Computed properties of Y5As (R-3m)

This crystal was derived from Y5N (R-3m; itself a constructed crystal) by replacing N by As.

Structure relaxed by r2SCAN in a DFT program. Relaxed separately: the hybrid HSE06, PBEsol and the machine-learned potential SevenNet-l3i5.

Computing times, on virtual CPUs of a shared AMD EPYC server
Method | k-points | One run
r2SCAN | 13×13×13 | 2.1 min on 2 CPUs
PBEsol | 13×13×13 | 2.4 min on 1 CPU
r2SCAN+D3(BJ)-ATM | 13×13×13 | 78 s on 2 CPUs
HSE06 | 11×11×11 | 61 s on 16 CPUs
SevenNet-l3i5 | n/a | under 1 s on 1 CPU
One run is the wall time to compute the 6-atom cell from scratch, at fixed geometry with those k-points, plus any analysis of its bands, orbitals and charges, which differs between methods.

HSE06 tends to make a metal's bands too wide and its moments too large, so a GGA is often nearer to measurement. The density of states is a broadened average over interpolated bands, and can be 20% or more from the value at the Fermi level itself.

The crystal is trigonal, R-3m (No. 166, hexagonal axes), with a = 3.810 Å, c = 45.845 Å. Its sites are As 3b (0, 0, 1/2); Y 3a (0, 0, 0), 6c (0, 0, 0.2044), 6c (0, 0, 0.3958).

Property | r2SCAN | HSE06 | PBEsol | SevenNet-l3i5
Formation energy (eV/atom) | −0.481 | −0.486 | −0.404 | −0.446
Volume per atom (Å³) | 32.03 | 32.18 | 30.02 | 30.76
Bulk modulus (GPa) | 42 | n/a | 44 | 46
Density of states at E_F (states/eV per atom) | 1.29 | 1.00 | 1.26 | n/a
Shear modulus (GPa) | 19 | n/a | 23 | 17
Debye temperature from elasticity (K) | 214 | n/a | 235 | 204
Highest phonon at Γ (cm⁻¹) | n/a | n/a | 226 | 211

It has no band gap in r2SCAN, and the states at the Fermi level are mainly Y d. It has none in HSE06 either.

At 0 K, PBEsol finds no imaginary vibration at the zone centre.